Relaxed point defects in LiBiP4O12 (C2/c)

Each is one defect in a periodic cell, named by the atoms that it adds and removes. Nearby atoms may have rearranged, and its site needn't be the most stable one. Unless it was free, the lattice is the bulk crystal's, which may come from another functional.

One O vacancy (Bi6Li6O71P24, charge +2), loosely relaxed in r2SCAN:
107
Lattice="5.7378 0 -7.876 10.654 0 7.8586 8.1959 -10.5818 -0.0087" pbc="T T T"
O 6.595 -1.587 -6.392
Li 12.436 -8.955 -6.215
O 15.121 -9.736 -6.085
O 13.816 -7.676 -6.14
Bi 12.494 -5.624 -5.914
O 11.187 -7.656 -5.679
O 9.797 -2.632 -5.742
O 10.19 -5.058 -5.42
O 7.875 -4.074 -5.108
P 9.446 -3.904 -4.857
O 12.527 -3.426 -4.512
O 9.171 -0.741 -4.177
O 12.997 -6.285 -3.707
O 4.852 -2.544 -3.677
O 9.587 -3.595 -3.397
P 12.681 -3.129 -3.06
O 14.151 -9.921 -3.042
O 14.251 -2.959 -2.818
O 11.949 -1.967 -2.477
P 20.519 -9.515 -2.396
P 12.315 -5.964 -2.425
P 4.183 -2.477 -2.362
O 19.106 -9.937 -2.208
O 11.879 -9.046 -2.187
O 10.913 -6.403 -2.188
O 12.316 -4.389 -2.168
P 12.897 -10.064 -2.007
O 15.13 -7.837 -1.967
Li 9.605 -4.965 -1.981
Bi 9.705 -1.503 -1.985
P 15.121 -9.371 -1.883
Bi 9.485 -8.411 -1.947
Li 17.91 -8.443 -1.945
O 4.191 -0.896 -1.889
O 16.465 -9.913 -1.753
O 6.996 -4.419 -1.803
O 8.318 -6.439 -1.725
P 15.114 -2.477 -1.592
P 6.903 -5.989 -1.531
O 15.516 -5.441 -1.503
O 7.286 -1.967 -1.498
O 21.367 -10.058 -1.191
O 13.202 -6.47 -1.201
O 5.02 -3.083 -1.187
P 14.763 -6.592 -0.962
P 22.935 -10.221 -0.919
P 6.605 -3.157 -0.92
O 13.969 -9.78 -0.805
O 9.71 -3.604 -0.571
O 17.842 -7.17 -0.53
O 1.448 -0.112 -0.539
O 6.204 -6.275 -0.254
O 14.44 -2.83 -0.307
O 10.169 -7.881 0.245
O 18.327 -4.29 0.23
O 10.153 -0.76 0.21
O 14.93 -7.032 0.447
O 23.065 -10.521 0.54
O 6.747 -3.438 0.536
P 18.005 -7.467 0.925
P 9.833 -3.918 0.89
P 1.581 -0.421 0.916
O 19.575 -7.653 1.15
O 11.404 -4.101 1.153
O 3.16 -0.542 1.178
O 9.082 -5.069 1.447
O 17.255 -8.6 1.533
P 9.478 -8.156 1.533
P 17.688 -4.613 1.53
P 9.509 -1.067 1.515
O 17.683 -6.181 1.802
O 16.25 -4.231 1.756
O 9.486 -2.643 1.772
Bi 14.955 -2.332 1.846
O 8.092 -0.637 1.76
Li 14.973 -5.722 1.924
Li 6.782 -2.098 1.943
Bi 15.02 -9.208 2.141
O 12.245 -6.211 2.131
O 13.677 -4.246 2.139
O 5.462 -0.635 2.095
O 20.529 -9.694 2.152
P 20.432 -8.114 2.394
P 12.244 -4.635 2.375
P 4.051 -1.056 2.383
O 12.702 -8.62 2.49
O 12.734 -1.529 2.486
O 10.386 -0.561 2.73
O 10.351 -7.693 2.77
P 11.913 -7.479 3.032
P 11.946 -0.391 3.028
O 15.059 -7.067 3.351
O 19.737 -7.813 3.671
O 11.603 -4.302 3.673
O 15.473 -9.828 4.182
O 12.031 -7.155 4.486
O 12.058 -0.075 4.484
P 15.164 -6.688 4.802
O 16.721 -6.498 5.083
O 14.4 -5.511 5.282
O 14.788 -7.938 5.717
O 13.41 -2.851 5.666
Bi 12.096 -4.894 5.88
Li 12.069 -1.411 5.877
O 10.796 -2.876 6.059
O 9.378 -0.893 6.078
O 17.917 -9.038 6.411

One O vacancy (Bi6Li6O71P24), loosely relaxed in r2SCAN:
107
Lattice="5.7378 0 -7.876 10.654 0 7.8586 8.1959 -10.5818 -0.0087" pbc="T T T"
O 6.593 -1.542 -6.423
O 13.795 -7.676 -6.175
O 15.181 -9.689 -6.129
Li 12.569 -9.166 -5.911
Bi 12.528 -5.73 -5.916
O 11.212 -7.733 -5.685
O 9.808 -2.661 -5.744
P 9.774 -1.083 -5.488
O 10.19 -5.092 -5.421
O 7.88 -4.095 -5.119
P 9.453 -3.934 -4.858
O 12.525 -10.485 -4.482
O 12.541 -3.443 -4.477
O 9.113 -0.779 -4.19
O 9.147 -7.84 -4.145
O 12.955 -6.316 -3.67
O 4.833 -2.756 -3.687
O 9.586 -3.624 -3.403
P 12.669 -10.181 -3.029
P 12.676 -3.133 -3.026
O 14.234 -9.993 -2.778
O 14.248 -2.977 -2.768
O 11.907 -9.04 -2.451
O 11.939 -1.977 -2.453
P 12.33 -5.982 -2.364
P 4.159 -2.453 -2.397
O 19.12 -9.922 -2.19
O 10.924 -6.407 -2.071
O 12.317 -4.404 -2.135
O 4.135 -0.877 -2.136
Bi 9.603 -8.461 -1.994
Li 17.813 -8.461 -2.008
Li 9.612 -4.936 -1.972
Bi 9.627 -1.364 -1.977
O 16.516 -9.925 -1.783
O 15.131 -7.919 -1.811
O 6.939 -4.403 -1.8
O 8.32 -6.413 -1.735
P 15.104 -9.496 -1.556
P 15.113 -2.458 -1.554
P 6.902 -5.977 -1.534
O 15.53 -5.496 -1.495
O 7.324 -1.975 -1.5
O 21.4 -10.01 -1.198
O 13.22 -6.475 -1.154
O 5.014 -2.963 -1.171
P 22.968 -10.187 -0.951
P 14.792 -6.649 -0.918
P 6.586 -3.125 -0.917
O 17.897 -7.161 -0.552
O 9.691 -3.595 -0.564
O 1.498 -0.081 -0.563
O 14.433 -9.803 -0.266
O 6.214 -6.276 -0.251
O 14.454 -2.762 -0.256
O 18.337 -4.299 0.221
O 10.145 -0.767 0.253
O 23.115 -10.476 0.503
O 14.943 -6.961 0.533
O 6.732 -3.431 0.535
P 18.012 -7.458 0.906
P 9.832 -3.917 0.886
P 1.604 -0.378 0.903
O 11.402 -4.073 1.147
O 19.583 -7.609 1.199
O 3.176 -0.576 1.169
P 9.491 -8.072 1.336
O 9.1 -5.091 1.431
O 17.273 -8.61 1.48
P 17.674 -4.602 1.517
P 9.47 -1.083 1.539
O 16.26 -4.172 1.745
O 17.647 -6.178 1.777
O 9.463 -2.663 1.79
O 8.054 -0.668 1.761
Bi 14.941 -9.216 1.952
Li 14.961 -5.635 1.956
Bi 14.975 -2.16 1.958
Li 6.75 -2.122 1.97
O 20.435 -9.714 2.136
O 12.294 -6.164 2.102
O 13.673 -4.163 2.16
O 5.452 -0.655 2.165
O 12.656 -8.594 2.396
P 20.45 -8.144 2.398
P 12.258 -4.597 2.372
O 12.644 -1.551 2.507
O 10.348 -7.591 2.659
O 10.323 -0.577 2.775
P 11.888 -7.45 2.968
P 11.886 -0.395 3.043
O 15.012 -6.965 3.373
O 11.582 -4.297 3.663
O 15.461 -9.815 4.165
O 12.02 -7.154 4.429
O 12.009 -0.055 4.498
P 15.142 -6.655 4.826
O 16.713 -6.487 5.09
O 14.398 -5.501 5.393
P 14.797 -9.501 5.457
O 14.784 -7.925 5.713
O 13.396 -2.878 5.677
Bi 12.094 -4.895 5.877
Li 12.099 -1.425 5.902
O 10.791 -2.875 6.09
O 9.382 -0.883 6.057
O 17.975 -9.044 6.325

One O vacancy (Bi6Li6O71P24, charge -2), loosely relaxed in r2SCAN:
107
Lattice="5.7378 0 -7.876 10.654 0 7.8586 8.1959 -10.5818 -0.0087" pbc="T T T"
O 6.563 -1.46 -6.373
O 15.198 -9.562 -6.343
Bi 12.56 -5.822 -5.953
Li 12.681 -9.155 -5.938
O 11.224 -7.75 -5.779
O 9.796 -2.635 -5.757
O 10.181 -5.065 -5.483
P 9.736 -1.059 -5.506
O 7.875 -4.069 -5.115
P 9.457 -3.926 -4.883
O 12.531 -10.449 -4.46
O 16.157 -7.8 -4.467
O 12.528 -3.401 -4.485
O 9.089 -7.656 -4.302
O 9.072 -0.771 -4.207
O 12.915 -6.357 -3.662
O 4.854 -2.754 -3.707
O 9.604 -3.629 -3.424
P 12.669 -10.161 -2.999
P 12.663 -3.127 -3.032
O 14.251 -10.014 -2.759
O 14.239 -2.984 -2.769
P 20.515 -9.488 -2.401
O 11.943 -9.05 -2.352
P 12.3 -6 -2.358
P 4.175 -2.454 -2.418
O 11.94 -1.974 -2.431
O 19.086 -9.862 -2.195
O 12.308 -4.407 -2.164
O 4.153 -0.891 -2.14
Li 17.77 -8.433 -1.987
O 10.911 -6.405 -2.015
Li 9.618 -4.959 -1.986
Bi 9.611 -1.341 -1.995
O 15.117 -7.927 -1.761
O 6.973 -4.36 -1.831
O 16.512 -9.921 -1.737
Bi 9.49 -8.518 -1.729
O 8.309 -6.385 -1.637
P 15.102 -2.474 -1.551
O 7.324 -1.94 -1.565
P 15.09 -9.501 -1.532
P 6.898 -5.928 -1.524
O 15.547 -5.512 -1.484
O 21.314 -10.066 -1.161
O 5.035 -2.956 -1.188
O 13.22 -6.45 -1.147
P 22.879 -10.228 -0.898
P 14.781 -6.642 -0.901
P 6.606 -3.088 -0.946
O 17.839 -7.134 -0.565
O 9.717 -3.591 -0.58
O 1.466 -0.207 -0.632
O 6.119 -6.159 -0.28
O 14.433 -2.792 -0.257
O 14.415 -9.812 -0.243
O 18.371 -4.288 0.225
O 10.092 -0.752 0.207
O 23.041 -10.552 0.547
O 6.778 -3.36 0.502
O 14.913 -6.939 0.558
P 18.04 -7.464 0.881
P 9.835 -3.922 0.874
P 1.574 -0.334 0.866
P 9.544 -7.916 0.97
O 19.615 -7.672 1.034
O 3.152 -0.564 1.14
O 11.386 -4.146 1.162
O 8.016 -7.641 1.333
O 9.051 -5.056 1.411
O 17.283 -8.596 1.466
P 17.701 -4.611 1.508
P 9.456 -1.076 1.515
O 16.277 -4.206 1.725
O 17.726 -6.182 1.777
O 9.495 -2.653 1.763
O 8.045 -0.679 1.773
Bi 14.941 -2.174 1.934
Bi 14.867 -9.163 1.998
Li 14.97 -5.633 1.977
Li 6.726 -2.104 1.964
O 20.446 -9.687 2.149
O 12.144 -6.243 2.222
O 13.635 -4.259 2.179
O 12.637 -1.538 2.187
O 5.418 -0.627 2.16
P 20.437 -8.097 2.346
P 12.214 -4.693 2.407
O 12.734 -8.579 2.626
O 10.346 -0.57 2.711
P 11.933 -0.448 2.926
P 11.852 -7.504 3.259
O 15.075 -6.953 3.391
O 11.573 -4.273 3.692
O 15.442 -9.825 4.188
O 12.124 -0.329 4.386
O 12.452 -7.03 4.597
P 15.19 -6.647 4.845
O 16.766 -6.473 5.082
O 14.503 -5.473 5.444
O 14.877 -7.922 5.747
O 13.427 -2.907 5.654
Li 12.104 -1.513 5.838
Bi 12.151 -4.988 5.851
O 10.774 -2.875 6.101
O 9.326 -0.89 6.08
O 17.844 -9.046 6.42

One O vacancy (Bi6Li6O71P24, charge -4), loosely relaxed in r2SCAN:
107
Lattice="5.7378 0 -7.876 10.654 0 7.8586 8.1959 -10.5818 -0.0087" pbc="T T T"
P 7.212 -0.375 -6.879
O 15.066 -9.619 -6.223
O 6.548 -1.536 -6.181
Li 12.66 -9.201 -6.039
Bi 12.557 -5.928 -5.998
O 11.18 -7.771 -5.746
O 9.745 -2.654 -5.721
P 9.704 -1.075 -5.486
O 10.134 -5.085 -5.414
O 7.836 -4.097 -5.06
P 9.419 -3.94 -4.829
O 4.583 -0.076 -4.688
O 12.464 -3.332 -4.489
O 16.244 -7.972 -4.281
O 9.09 -0.773 -4.164
O 13.052 -6.16 -3.666
O 4.803 -2.702 -3.668
O 9.573 -3.605 -3.38
P 12.898 -10.137 -3.297
O 12.381 -8.802 -3.039
P 12.651 -3.07 -3.045
O 14.444 -10.192 -2.84
O 14.232 -2.959 -2.826
P 20.495 -9.5 -2.422
P 12.37 -5.913 -2.376
P 4.132 -2.27 -2.412
O 11.953 -1.908 -2.428
O 19.044 -9.822 -2.259
O 4.084 -0.679 -2.316
O 11.002 -6.374 -2.053
O 12.292 -4.32 -2.14
Li 17.754 -8.404 -2.007
Li 9.694 -4.966 -1.961
Bi 9.633 -1.32 -1.971
O 6.673 -4.248 -1.891
O 15.039 -7.994 -1.795
O 16.571 -9.899 -1.642
P 15.114 -9.569 -1.555
O 8.294 -6.077 -1.559
P 15.09 -2.458 -1.591
O 7.381 -1.903 -1.589
P 6.86 -5.812 -1.516
O 15.651 -5.604 -1.538
Bi 10.135 -8.705 -1.369
O 21.207 -10.175 -1.193
O 13.289 -6.351 -1.154
O 5.009 -2.613 -1.137
P 6.555 -2.98 -0.971
P 22.807 -10.221 -0.912
P 14.82 -6.682 -0.941
O 17.855 -7.132 -0.566
O 9.726 -3.57 -0.549
O 1.275 -0.364 -0.488
O 14.389 -9.9 -0.3
O 6.045 -6.093 -0.296
O 14.432 -2.83 -0.309
O 10.112 -0.741 0.244
O 18.376 -4.293 0.272
O 14.952 -6.975 0.521
O 6.754 -3.287 0.464
O 14.743 -0.063 0.533
P 18.047 -7.494 0.876
P 9.812 -3.922 0.898
P 9.522 -7.921 0.993
O 19.605 -7.738 1.026
O 11.356 -4.193 1.187
O 3.075 -0.583 1.209
O 17.255 -8.617 1.432
O 7.917 -7.685 1.366
O 8.997 -5.019 1.453
P 17.696 -4.644 1.542
P 9.462 -1.073 1.541
O 16.263 -4.267 1.737
O 17.751 -6.218 1.786
O 9.513 -2.645 1.795
O 8.041 -0.689 1.774
Li 6.701 -2.1 1.943
Bi 14.95 -2.146 1.922
Bi 14.847 -9.19 1.979
Li 14.967 -5.678 1.963
O 20.468 -9.74 2.146
O 5.383 -0.651 2.138
O 12.029 -6.308 2.247
O 13.603 -4.373 2.178
O 12.596 -1.59 2.182
P 20.402 -8.145 2.381
P 12.181 -4.761 2.423
O 12.799 -8.596 2.691
O 10.33 -0.562 2.745
P 11.932 -0.482 2.937
P 11.884 -7.552 3.321
O 15.107 -6.963 3.39
O 19.651 -7.74 3.556
O 11.565 -4.306 3.712
O 15.41 -9.837 4.156
O 12.157 -0.377 4.383
O 12.508 -6.976 4.613
P 15.231 -6.653 4.846
O 16.792 -6.458 5.083
O 14.531 -5.477 5.441
O 14.907 -7.939 5.737
O 13.415 -2.774 5.724
Bi 12.202 -4.976 5.846
Li 12.023 -1.469 5.873
O 10.754 -2.888 6.049
O 9.305 -0.885 6.054
O 17.659 -8.993 6.462

One O vacancy (Bi6Li6O71P24, charge -3, atomic moments summing to 0.7 μB), loosely relaxed in r2SCAN:
107
Lattice="5.7378 0 -7.876 10.654 0 7.8586 8.1959 -10.5818 -0.0087" pbc="T T T"
P 7.25 -0.354 -6.94
O 15.124 -9.581 -6.295
O 6.558 -1.493 -6.255
Li 12.632 -9.174 -6.01
Bi 12.53 -5.845 -5.974
O 11.199 -7.753 -5.747
O 9.75 -2.636 -5.739
P 9.715 -1.058 -5.496
O 10.14 -5.068 -5.438
O 7.842 -4.076 -5.081
P 9.423 -3.922 -4.85
O 4.539 -0.01 -4.622
O 12.482 -3.362 -4.484
O 16.211 -7.926 -4.362
O 9.08 -0.76 -4.186
O 12.982 -6.235 -3.68
O 4.835 -2.724 -3.68
O 9.576 -3.601 -3.398
P 12.86 -10.151 -3.203
P 12.653 -3.101 -3.034
O 14.425 -10.176 -2.82
O 12.284 -8.873 -2.799
O 14.232 -2.983 -2.8
P 12.331 -5.955 -2.379
P 4.152 -2.341 -2.415
O 11.949 -1.941 -2.423
O 4.111 -0.755 -2.26
O 19.065 -9.837 -2.248
O 10.949 -6.385 -2.05
O 12.294 -4.364 -2.145
Li 17.775 -8.414 -1.989
Li 9.657 -4.944 -1.972
Bi 9.627 -1.323 -1.978
O 6.799 -4.282 -1.864
O 15.068 -7.982 -1.8
O 16.568 -9.905 -1.643
Bi 9.765 -8.579 -1.554
O 8.314 -6.192 -1.572
P 15.093 -2.481 -1.57
P 15.116 -9.554 -1.545
P 6.886 -5.852 -1.513
O 15.601 -5.58 -1.533
O 7.36 -1.905 -1.548
O 21.242 -10.149 -1.183
O 13.249 -6.414 -1.167
O 5.013 -2.743 -1.148
P 22.828 -10.238 -0.906
P 14.798 -6.681 -0.941
P 6.573 -3.018 -0.947
O 17.857 -7.132 -0.557
O 9.714 -3.579 -0.557
O 1.348 -0.294 -0.556
O 14.385 -9.863 -0.285
O 6.076 -6.113 -0.288
O 14.431 -2.831 -0.284
O 10.122 -0.756 0.233
O 18.372 -4.289 0.255
O 14.931 -6.971 0.521
O 6.753 -3.321 0.493
O 14.766 -0.043 0.545
P 18.048 -7.477 0.888
P 9.816 -3.925 0.893
P 9.492 -7.917 0.988
O 19.613 -7.701 1.049
O 11.362 -4.178 1.181
O 3.106 -0.555 1.174
O 7.949 -7.656 1.378
O 9.013 -5.04 1.437
O 17.272 -8.606 1.453
P 17.692 -4.626 1.529
P 9.466 -1.076 1.531
O 16.262 -4.24 1.729
O 17.739 -6.199 1.789
O 9.502 -2.651 1.787
O 8.049 -0.682 1.764
Bi 14.944 -2.157 1.931
Bi 14.873 -9.178 1.984
Li 14.962 -5.663 1.959
Li 6.714 -2.096 1.958
O 20.471 -9.718 2.144
O 5.397 -0.638 2.142
O 12.069 -6.287 2.232
O 13.61 -4.33 2.183
O 12.616 -1.569 2.216
P 20.419 -8.126 2.38
P 12.191 -4.739 2.42
O 12.778 -8.588 2.65
O 10.339 -0.563 2.734
P 11.931 -0.459 2.944
P 11.872 -7.541 3.293
O 15.103 -6.959 3.39
O 19.702 -7.732 3.585
O 11.56 -4.303 3.708
O 15.431 -9.836 4.163
O 12.138 -0.324 4.396
O 12.491 -7.009 4.603
P 15.224 -6.651 4.847
O 16.79 -6.46 5.088
O 14.526 -5.479 5.445
P 14.773 -9.499 5.456
O 14.909 -7.938 5.74
O 13.421 -2.825 5.69
Bi 12.184 -4.982 5.848
Li 12.053 -1.492 5.851
O 10.762 -2.895 6.072
O 9.31 -0.904 6.071
O 17.737 -9.032 6.458

One O vacancy (Bi6Li6O71P24, charge -1, atomic moments summing to 0.7 μB), loosely relaxed in r2SCAN:
107
Lattice="5.7378 0 -7.876 10.654 0 7.8586 8.1959 -10.5818 -0.0087" pbc="T T T"
O 6.586 -1.494 -6.359
O 15.203 -9.631 -6.216
O 13.831 -7.641 -6.176
Li 12.62 -9.156 -5.9
Bi 12.522 -5.773 -5.923
O 11.222 -7.727 -5.771
O 9.803 -2.642 -5.754
O 10.198 -5.067 -5.468
P 9.767 -1.064 -5.502
O 7.885 -4.087 -5.127
P 9.459 -3.927 -4.879
O 12.522 -10.473 -4.458
O 12.536 -3.42 -4.476
O 9.096 -7.673 -4.292
O 9.103 -0.766 -4.205
O 12.933 -6.322 -3.663
O 4.835 -2.764 -3.692
O 9.599 -3.626 -3.422
P 12.669 -10.18 -3.001
P 12.673 -3.124 -3.024
O 14.249 -10.011 -2.769
O 14.246 -2.968 -2.766
O 11.943 -9.053 -2.375
P 12.311 -5.98 -2.357
P 4.162 -2.462 -2.402
O 11.937 -1.97 -2.441
O 19.104 -9.91 -2.208
O 10.914 -6.39 -2.05
O 12.321 -4.396 -2.14
O 4.151 -0.895 -2.126
Li 17.808 -8.465 -1.981
Li 9.602 -4.953 -1.989
Bi 9.617 -1.367 -1.993
O 16.52 -9.921 -1.773
Bi 9.563 -8.49 -1.781
O 15.126 -7.92 -1.803
O 6.948 -4.385 -1.812
O 8.309 -6.397 -1.691
P 15.104 -9.497 -1.551
P 6.897 -5.957 -1.527
O 15.53 -5.5 -1.497
P 15.109 -2.461 -1.545
O 7.314 -1.959 -1.526
O 21.348 -10.052 -1.171
O 13.22 -6.464 -1.153
O 5.017 -2.973 -1.174
P 22.917 -10.207 -0.898
P 14.786 -6.647 -0.916
P 6.591 -3.112 -0.926
O 17.854 -7.135 -0.582
O 9.696 -3.599 -0.579
O 1.473 -0.174 -0.587
O 14.442 -9.801 -0.254
O 6.171 -6.229 -0.257
O 14.447 -2.782 -0.251
O 18.355 -4.295 0.214
O 10.116 -0.759 0.209
O 14.932 -6.954 0.538
O 6.751 -3.399 0.524
O 23.06 -10.529 0.551
P 18.033 -7.461 0.866
P 9.832 -3.916 0.874
P 1.594 -0.361 0.896
O 19.603 -7.661 1.05
O 11.399 -4.087 1.145
O 3.176 -0.562 1.152
O 17.273 -8.603 1.439
P 9.575 -7.954 1.385
O 9.091 -5.073 1.435
P 17.692 -4.614 1.506
P 9.472 -1.074 1.512
O 16.273 -4.199 1.73
O 17.701 -6.188 1.764
O 9.467 -2.652 1.763
O 8.057 -0.659 1.756
Bi 14.958 -2.144 1.942
Bi 14.937 -9.203 1.963
Li 14.973 -5.639 1.964
Li 6.75 -2.114 1.968
O 20.453 -9.689 2.137
O 12.195 -6.192 2.145
O 13.656 -4.22 2.171
O 5.449 -0.641 2.161
P 20.44 -8.101 2.344
O 12.65 -1.542 2.268
P 12.231 -4.622 2.383
O 12.674 -8.587 2.493
O 10.348 -0.573 2.717
O 10.339 -7.698 2.929
P 11.933 -0.429 2.954
P 11.873 -7.466 3.079
O 15.027 -6.969 3.382
O 11.568 -4.277 3.671
O 15.463 -9.829 4.179
O 12.1 -0.265 4.415
O 12.125 -7.108 4.517
P 15.157 -6.661 4.836
O 16.724 -6.477 5.089
O 14.412 -5.511 5.409
P 14.792 -9.51 5.467
O 14.816 -7.936 5.725
O 13.405 -2.902 5.668
Bi 12.101 -4.922 5.875
Li 12.101 -1.473 5.868
O 10.783 -2.88 6.1
O 9.359 -0.883 6.088
O 17.892 -9.033 6.423

One O vacancy (Bi6Li6O71P24, charge +1, atomic moments summing to 0.6 μB), loosely relaxed in r2SCAN:
107
Lattice="5.7378 0 -7.876 10.654 0 7.8586 8.1959 -10.5818 -0.0087" pbc="T T T"
O 6.631 -1.539 -6.397
O 15.306 -9.71 -6.073
O 13.782 -7.733 -6.13
Li 12.43 -9.195 -5.958
Bi 12.438 -5.586 -5.906
O 11.191 -7.702 -5.704
O 9.817 -2.668 -5.733
P 9.804 -1.092 -5.48
O 10.178 -5.09 -5.42
O 7.875 -4.096 -5.106
P 9.44 -3.928 -4.844
O 12.556 -10.48 -4.517
O 12.539 -3.461 -4.492
O 9.113 -0.772 -4.204
O 12.934 -6.311 -3.705
O 9.587 -3.632 -3.392
P 12.681 -10.175 -3.061
P 12.676 -3.15 -3.033
O 14.24 -9.975 -2.791
O 14.247 -3 -2.778
O 11.895 -9.036 -2.509
O 11.94 -1.987 -2.479
P 12.325 -5.995 -2.386
P 4.16 -2.445 -2.409
O 19.129 -9.931 -2.192
O 4.143 -0.865 -2.164
Bi 9.583 -8.471 -2.131
O 10.92 -6.428 -2.09
O 12.303 -4.417 -2.149
Li 17.832 -8.477 -1.972
Li 9.612 -4.944 -1.959
Bi 9.634 -1.364 -1.973
O 16.52 -9.931 -1.786
O 15.151 -7.916 -1.815
O 6.945 -4.409 -1.782
O 8.321 -6.428 -1.745
P 15.11 -9.492 -1.559
P 15.104 -2.468 -1.561
P 6.906 -5.986 -1.528
O 15.529 -5.489 -1.502
O 7.331 -1.98 -1.459
O 21.411 -10.005 -1.204
O 13.22 -6.491 -1.184
O 5.012 -2.957 -1.182
P 22.981 -10.191 -0.986
P 14.794 -6.645 -0.927
P 6.577 -3.133 -0.907
O 17.86 -7.143 -0.558
O 9.681 -3.608 -0.555
O 1.512 -0.064 -0.545
O 14.436 -9.799 -0.27
O 14.443 -2.762 -0.263
O 6.235 -6.287 -0.235
O 18.347 -4.285 0.236
O 10.161 -0.78 0.247
O 23.153 -10.467 0.47
O 14.932 -6.955 0.526
O 6.694 -3.444 0.553
P 17.987 -7.442 0.895
P 9.816 -3.93 0.895
P 1.667 -0.423 0.891
O 3.226 -0.6 1.143
O 19.564 -7.597 1.162
O 11.388 -4.085 1.16
O 9.08 -5.104 1.441
O 17.267 -8.604 1.478
P 17.67 -4.594 1.523
P 9.476 -1.09 1.529
P 9.463 -8.15 1.648
O 16.256 -4.164 1.744
O 8.064 -0.654 1.746
O 17.637 -6.171 1.78
O 9.447 -2.666 1.791
Bi 14.975 -9.221 1.946
Li 14.962 -5.636 1.956
Bi 14.967 -2.177 1.952
Li 6.774 -2.105 1.972
O 20.433 -9.705 2.11
O 12.276 -6.167 2.125
O 13.661 -4.161 2.167
O 5.479 -0.663 2.181
P 20.434 -8.131 2.346
O 12.625 -8.6 2.397
P 12.245 -4.583 2.389
O 12.658 -1.54 2.521
O 10.344 -7.562 2.794
O 10.326 -0.578 2.767
P 11.956 -7.434 3.02
P 11.883 -0.384 3.025
O 14.998 -6.958 3.382
O 19.762 -7.833 3.661
O 11.571 -4.294 3.679
O 15.47 -9.806 4.159
O 15.48 -2.76 4.158
O 12.092 -7.151 4.472
O 12.003 -0.011 4.479
P 15.137 -6.65 4.836
O 16.709 -6.489 5.1
O 14.401 -5.494 5.41
P 14.803 -9.499 5.452
O 14.78 -7.925 5.718
O 13.394 -2.857 5.676
Bi 12.098 -4.873 5.899
Li 12.087 -1.415 5.887
O 9.374 -0.895 6.029
O 10.79 -2.871 6.095
O 17.989 -9.06 6.269
